Relaxed structures from a DFT study of gaseous LaCl2(NHMe); name: dichloro(methylamido)lanthanum

They can include metastable forms and fragments. An ion may have rearranged or come apart. Learned potentials proposed many of the starting structures.

The neutral form of LaCl2(NHMe) (1 C, 2 Cl, 4 H, 1 La and 1 N atoms, singlet), relaxed in ωB97X-D3(BJ):
9
pbc="F F F"
La -1.731 0.027 0.313
Cl -1.444 0.42 2.902
Cl -3.993 -0.214 -1.002
C 1.4 0.011 -0.063
N 0.18 -0.129 -0.854
H 2.033 -0.884 -0.09
H 2.013 0.867 -0.371
H 1.145 0.178 0.996
H 0.397 -0.277 -1.831

The cation of LaCl2(NHMe) (1 C, 2 Cl, 4 H, 1 La and 1 N atoms, charge +1, doublet), relaxed in ωB97X-D3(BJ):
9
pbc="F F F"
La -2.135 0.741 0.513
Cl -1.23 -0.255 2.654
Cl -3.288 -0.962 -0.949
C 1.335 0.011 -0.062
N 0.112 0.431 -0.677
H 1.523 -1.04 -0.339
H 2.185 0.578 -0.467
H 1.287 0.092 1.022
H 0.21 0.403 -1.694

The anion of LaCl2(NHMe) (1 C, 2 Cl, 4 H, 1 La and 1 N atoms, charge -1, doublet), relaxed in ωB97X-D3(BJ):
9
pbc="F F F"
La -0.445 0.942 1.572
Cl -2.018 3.123 1.641
Cl -1.433 -1.352 2.581
C 0.738 -0.801 -0.903
N 0.265 0.533 -0.577
H 0.689 -1.441 -0.01
H 1.785 -0.827 -1.242
H 0.13 -1.309 -1.669
H 0.289 1.132 -1.393

The neutral form of LaCl(NHMe) (1 C, 1 Cl, 4 H, 1 La and 1 N atoms, doublet), relaxed in ωB97X-D3(BJ):
8
pbc="F F F"
La -0.59 -0.382 2.28
Cl 1.799 0.174 3.11
C 0.131 0.132 -1.042
N -0.812 -0.212 0.031
H 0.246 -0.682 -1.769
H 1.12 0.329 -0.619
H -0.173 1.033 -1.588
H -1.72 -0.392 -0.403

The cation of LaCl(NHMe) (1 C, 1 Cl, 4 H, 1 La and 1 N atoms, charge +1, singlet), relaxed in ωB97X-D3(BJ):
8
pbc="F F F"
La -0.64 -0.455 2.246
Cl 1.731 0.141 2.827
C 0.163 0.165 -0.98
N -0.816 -0.237 0.062
H 0.303 -0.634 -1.711
H 1.132 0.379 -0.522
H -0.171 1.065 -1.501
H -1.7 -0.424 -0.422

The anion of LaCl(NHMe) (1 C, 1 Cl, 4 H, 1 La and 1 N atoms, charge -1, singlet), relaxed in ωB97X-D3(BJ):
8
pbc="F F F"
La -1.612 0.631 1.663
Cl -3.734 0.893 0.086
C 0.856 -0.316 -0.652
N 0.387 0.031 0.684
H 1.605 0.391 -1.043
H 0.015 -0.304 -1.354
H 1.296 -1.324 -0.704
H 1.187 -0.002 1.319
